Relaxed surfaces of MgZn3O4 (I-42m)

Miller indices refer to the conventional cell with roughly a = 4.6 Å, c = 9.1 Å. A slab's termination, or an adsorbate's site, needn't be the most stable one. Unless it was free, the lattice is the bulk crystal's, which may come from another functional.

A (110) slab (4 Mg, 16 O and 12 Zn atoms), relaxed in r2SCAN with the first 16 atoms held:
32
Lattice="5.5754 0 0 -1.857 5.2571 0 0 0 25.5961" pbc="T T F"
Zn 2.788 0 10.387
O 2.784 1.975 10.38
Zn -0.929 2.629 10.387
O -0.933 4.603 10.395
Mg 0 0 11.997
O 0.001 1.962 11.997
Zn 1.859 2.629 11.997
O 1.869 4.603 11.997
Zn 2.788 0 13.607
O 2.784 1.975 13.614
Zn -0.929 2.629 13.607
O -0.933 4.603 13.599
Zn 0 0 15.216
O 0.01 1.974 15.216
Mg 1.859 2.629 15.216
O 1.86 4.591 15.216
O 2.825 1.945 7.209
O -0.88 4.566 7.168
Zn 2.629 0.12 7.387
Zn 4.481 2.738 7.387
Zn -1.85 5.252 8.728
O 0.027 1.957 8.777
Mg 1.854 2.632 8.75
O 1.882 4.58 8.777
O 2.777 1.979 16.832
O -0.913 4.589 16.847
Zn 2.799 0.015 16.864
Zn 4.637 2.613 16.864
Zn 1.631 2.79 18.206
Mg 5.483 0.065 18.307
O 0.014 1.931 18.43
O 1.902 4.601 18.43

A (102) slab (7 Mg, 28 O and 21 Zn atoms), relaxed in r2SCAN:
56
Lattice="4.5532 0 0 0 12.8765 0 0 0 23.9929" pbc="T T F"
O 1.205 0 7.231
O 1.185 3.218 7.163
O 1.203 6.464 7.165
O 1.203 9.63 7.171
Mg 2.196 8.047 7.283
Zn 2.081 1.617 7.406
Zn 2.052 4.837 7.388
Zn 2.059 11.249 7.417
Zn 0.004 3.229 8.73
Zn 0.032 6.44 8.726
Zn 0.035 9.649 8.736
O 3.451 1.613 8.788
O 3.433 4.837 8.776
O 3.451 8.045 8.754
O 3.453 11.259 8.789
Mg 4.546 12.875 8.756
Zn 2.286 1.611 10.406
O 1.162 3.233 10.376
Mg 2.306 4.83 10.4
O 1.168 6.429 10.376
Zn 2.301 8.046 10.382
O 1.159 9.655 10.393
Zn 2.296 11.266 10.412
O 1.147 12.874 10.376
O 3.438 1.609 12.001
Zn 0.033 3.218 11.996
O 3.438 4.827 11.992
Zn 0.031 6.438 11.988
O 3.447 8.053 11.986
Mg 0.027 9.656 11.996
O 3.447 11.26 12.007
Zn 0.031 12.875 12.005
O 1.168 0.007 13.617
Mg 2.306 1.607 13.593
O 1.162 3.204 13.616
Zn 2.286 4.825 13.587
O 1.147 6.438 13.617
Zn 2.296 8.047 13.581
O 1.159 9.658 13.6
Zn 2.301 11.267 13.611
O 3.433 1.599 15.217
O 3.451 4.824 15.205
Mg 4.546 6.438 15.237
O 3.453 8.054 15.204
O 3.451 11.268 15.239
Zn 0.004 3.208 15.263
Zn 0.035 9.664 15.257
Zn 0.032 12.873 15.267
Zn 2.052 1.599 16.605
Zn 2.081 4.819 16.587
Zn 2.059 8.064 16.576
Mg 2.196 11.266 16.71
O 1.185 3.218 16.83
O 1.205 6.436 16.762
O 1.203 9.683 16.822
O 1.203 12.849 16.828

A (112) slab (4 Mg, 16 O and 12 Zn atoms), relaxed in r2SCAN with the first 12 atoms held:
32
Lattice="5.5754 0 0 0 6.4392 0 0 0 24.8218" pbc="T T F"
Zn 3.716 0 10.443
Zn 0.929 1.61 10.443
Mg 3.716 3.22 10.443
Zn 0.929 4.829 10.443
O 3.707 0 12.417
O 0.933 1.602 12.417
O 3.715 3.22 12.405
O 0.933 4.837 12.417
Mg 1.857 0 13.071
Zn 4.645 1.61 13.071
Zn 1.857 3.22 13.071
Zn 4.645 4.829 13.071
O 1.883 0 7.208
O 4.711 1.594 7.231
O 4.711 4.845 7.231
Mg 0.078 0 7.731
Zn 2.989 1.335 7.837
Zn 2.989 5.104 7.837
Zn 5.239 3.22 7.87
O 5.571 0 9.775
O 2.786 1.638 9.774
O 0.004 3.22 9.808
O 2.786 4.801 9.774
O 4.61 1.526 15
O 1.514 3.22 15.019
O 4.61 4.914 15
O 1.953 0 15.234
Zn 0.061 0 15.353
Zn 2.753 1.8 15.802
Mg 5.228 3.22 15.775
Zn 2.753 4.639 15.802
O 3.551 3.22 16.863
